Relaxed structures: Fm-3m PbS(100) on P4/nmm LaSF(001)

5 cells of PbS(100) on 5 of LaSF(001), with [03-1] along [120]; the film is strained by −3.9% and −3.9% in the plane and +1.2% along its normal. The learned potential PET-MAD placed the film on the substrate, for up to three pairs of terminations. DFT then relaxed up to 6 Å on each side of the interface, with the rest of the substrate held and the rest of the film rigid, and the same atoms of each slab alone.

The interface (30 F, 30 La, 40 Pb and 70 S atoms), relaxed in r2SCAN+rVV10:
170
Lattice="4.0386 8.0772 0 -8.0772 4.0386 0 0 0 57.6" pbc="T T F"
S -6.056 4.04 7.274
S -2.017 4.04 7.274
S -6.056 8.078 7.274
S -2.017 8.078 7.274
S 2.022 8.078 7.274
La 0.004 2.014 8.169
La -4.034 6.053 8.169
La 0.004 6.053 8.169
La -4.034 10.092 8.169
La 0.004 10.092 8.169
F -2.017 2.016 9.784
F -4.033 4.034 9.786
F 0.006 4.034 9.786
F -6.055 6.054 9.784
F -2.017 6.054 9.784
F 2.022 6.054 9.784
F -4.033 8.072 9.786
F 0.006 8.072 9.786
F -2.017 10.093 9.784
F -4.033 12.111 9.786
La -6.056 4.037 11.39
La -2.017 4.037 11.39
La -6.056 8.076 11.39
La -2.017 8.076 11.39
La 2.022 8.076 11.39
S -4.039 2.019 12.214
S 0 2.019 12.214
S -4.039 6.058 12.214
S 0 6.058 12.214
S -4.039 10.097 12.214
S -6.058 4.039 14.319
S -2.019 4.039 14.319
S 2.019 4.039 14.319
S -2.019 8.077 14.319
S 2.019 8.077 14.319
La -4.039 2.019 15.142
La 0 2.019 15.142
La -4.039 6.058 15.142
La 0 6.058 15.142
La -4.039 10.097 15.142
F 0 0 16.733
F -2.019 2.019 16.733
F -4.039 4.039 16.733
F 0 4.039 16.733
F -6.058 6.058 16.733
F -2.019 6.058 16.733
F 2.019 6.058 16.733
F -4.039 8.077 16.733
F 0 8.077 16.733
F -2.019 10.096 16.733
La -6.058 4.039 18.324
La -2.019 4.039 18.324
La 2.019 4.039 18.324
La -2.019 8.077 18.324
La 2.019 8.077 18.324
S -4.039 2.019 19.146
S 0 2.019 19.146
S -4.039 6.058 19.146
S 0 6.058 19.146
S -4.039 10.097 19.146
S -6.058 4.039 21.252
S -2.019 4.039 21.252
S 2.019 4.039 21.252
S -2.019 8.077 21.252
S 2.019 8.077 21.252
La -4.04 2.023 22.071
La 0.005 2.021 22.075
La -4.041 6.06 22.089
La -0.002 6.056 22.073
La -4.039 10.093 22.076
F -2.013 2.02 23.672
F -4.037 4.031 23.657
F -0.001 4.038 23.675
F -6.066 6.058 23.654
F -2.011 6.059 23.654
F 2.005 6.057 23.672
F -4.04 8.088 23.652
F -0.001 8.089 23.675
F -2.014 10.098 23.674
F -4.039 12.107 23.667
La 2.02 8.076 25.238
La -6.064 4.039 25.269
La -2.018 4.037 25.255
La 2.017 4.045 25.283
La -2.019 8.08 25.258
S 0.03 2 26.132
S -4.024 2.054 26.146
S -4.041 6.069 26.081
S -0.035 6.067 26.137
S -4.051 10.072 26.123
Pb 2.153 7.946 29.002
S 1.758 5.106 29.234
Pb -6.751 6.303 29.245
Pb -3.538 8.749 29.23
S -1.507 2.701 29.314
Pb -4.29 3.079 29.265
Pb -1.08 5.553 29.256
S -0.688 8.332 29.302
S -3.098 11.594 29.268
S -3.91 5.916 29.48
S 2.145 7.935 31.766
Pb -1.502 2.681 32.144
Pb 1.748 5.122 32.121
S -1.073 5.503 32.141
S -6.751 6.342 32.122
Pb -0.673 8.338 32.14
S -3.497 8.763 32.099
Pb -3.114 11.587 32.131
S -4.335 3.086 32.161
Pb -3.913 5.922 32.216
S -1.49 2.694 35.226
Pb -4.317 3.098 35.226
S 1.741 5.117 35.226
Pb -1.086 5.521 35.226
S -3.913 5.925 35.226
Pb -6.74 6.329 35.226
Pb 2.145 7.944 35.226
S -0.682 8.348 35.226
Pb -3.509 8.752 35.226
S -3.106 11.579 35.226
Pb -1.49 2.694 38.233
S -4.317 3.098 38.233
Pb 1.741 5.117 38.233
S -1.086 5.521 38.233
Pb -3.913 5.925 38.233
S -6.74 6.329 38.233
S 2.145 7.944 38.233
Pb -0.682 8.348 38.233
S -3.509 8.752 38.233
Pb -3.106 11.579 38.233
S -1.49 2.694 41.241
Pb -4.317 3.098 41.241
S 1.741 5.117 41.241
Pb -1.086 5.521 41.241
S -3.913 5.925 41.241
Pb -6.74 6.329 41.241
Pb 2.145 7.944 41.241
S -0.682 8.348 41.241
Pb -3.509 8.752 41.241
S -3.106 11.579 41.241
Pb -1.49 2.694 44.248
S -4.317 3.098 44.248
Pb 1.741 5.117 44.248
S -1.086 5.521 44.248
Pb -3.913 5.925 44.248
S -6.74 6.329 44.248
S 2.145 7.944 44.248
Pb -0.682 8.348 44.248
S -3.509 8.752 44.248
Pb -3.106 11.579 44.248
Pb -4.315 3.096 47.357
Pb -1.084 5.519 47.357
Pb -6.738 6.327 47.357
Pb 2.147 7.942 47.357
Pb -3.507 8.75 47.357
S -1.487 2.691 47.451
S 1.744 5.115 47.451
S -3.91 5.922 47.451
S -0.679 8.346 47.451
S -3.102 11.576 47.451
S -4.311 3.094 50.159
S -1.08 5.517 50.159
S -6.734 6.325 50.159
S 2.151 7.941 50.159
S -3.503 8.748 50.159
Pb -1.485 2.686 50.292
Pb 1.746 5.109 50.292
Pb -3.908 5.917 50.292
Pb -0.677 8.34 50.292
Pb -3.1 11.571 50.292

The strained slab of Fm-3m PbS(100) alone (40 Pb and 40 S atoms), relaxed in r2SCAN+rVV10:
80
Lattice="4.0386 8.0772 0 -8.0772 4.0386 0 0 0 34.56" pbc="T T F"
Pb -4.315 3.088 6.727
Pb -1.085 5.511 6.727
Pb -6.739 6.319 6.727
Pb 2.146 7.934 6.727
Pb -3.508 8.742 6.727
S -1.487 2.689 6.862
S 1.744 5.112 6.862
S -3.91 5.92 6.862
S -0.679 8.343 6.862
S -3.102 11.574 6.862
S -4.316 3.099 9.565
S -1.085 5.522 9.565
S -6.739 6.329 9.565
S 2.146 7.945 9.565
S -3.508 8.753 9.565
Pb -1.49 2.696 9.661
Pb 1.741 5.119 9.661
Pb -3.913 5.926 9.661
Pb -0.682 8.35 9.661
Pb -3.105 11.58 9.661
S -1.492 2.696 12.767
Pb -4.319 3.1 12.767
S 1.738 5.12 12.767
Pb -1.089 5.523 12.767
S -3.916 5.927 12.767
Pb -6.743 6.331 12.767
Pb 2.142 7.947 12.767
S -0.685 8.35 12.767
Pb -3.512 8.754 12.767
S -3.108 11.581 12.767
Pb -1.492 2.696 15.775
S -4.319 3.1 15.775
Pb 1.738 5.12 15.775
S -1.089 5.523 15.775
Pb -3.916 5.927 15.775
S -6.743 6.331 15.775
S 2.142 7.947 15.775
Pb -0.685 8.35 15.775
S -3.512 8.754 15.775
Pb -3.108 11.581 15.775
S -1.492 2.696 18.782
Pb -4.319 3.1 18.782
S 1.738 5.12 18.782
Pb -1.089 5.523 18.782
S -3.916 5.927 18.782
Pb -6.743 6.331 18.782
Pb 2.142 7.947 18.782
S -0.685 8.35 18.782
Pb -3.512 8.754 18.782
S -3.108 11.581 18.782
Pb -1.492 2.696 21.79
S -4.319 3.1 21.79
Pb 1.738 5.12 21.79
S -1.089 5.523 21.79
Pb -3.916 5.927 21.79
S -6.743 6.331 21.79
S 2.142 7.947 21.79
Pb -0.685 8.35 21.79
S -3.512 8.754 21.79
Pb -3.108 11.581 21.79
Pb -4.317 3.098 24.898
Pb -1.086 5.521 24.898
Pb -6.74 6.329 24.898
Pb 2.145 7.945 24.898
Pb -3.509 8.752 24.898
S -1.489 2.694 24.992
S 1.742 5.117 24.992
S -3.912 5.925 24.992
S -0.681 8.348 24.992
S -3.105 11.579 24.992
S -4.313 3.096 27.7
S -1.082 5.52 27.7
S -6.736 6.327 27.7
S 2.149 7.943 27.7
S -3.505 8.751 27.7
Pb -1.487 2.688 27.833
Pb 1.744 5.112 27.833
Pb -3.911 5.919 27.833
Pb -0.68 8.342 27.833
Pb -3.103 11.573 27.833
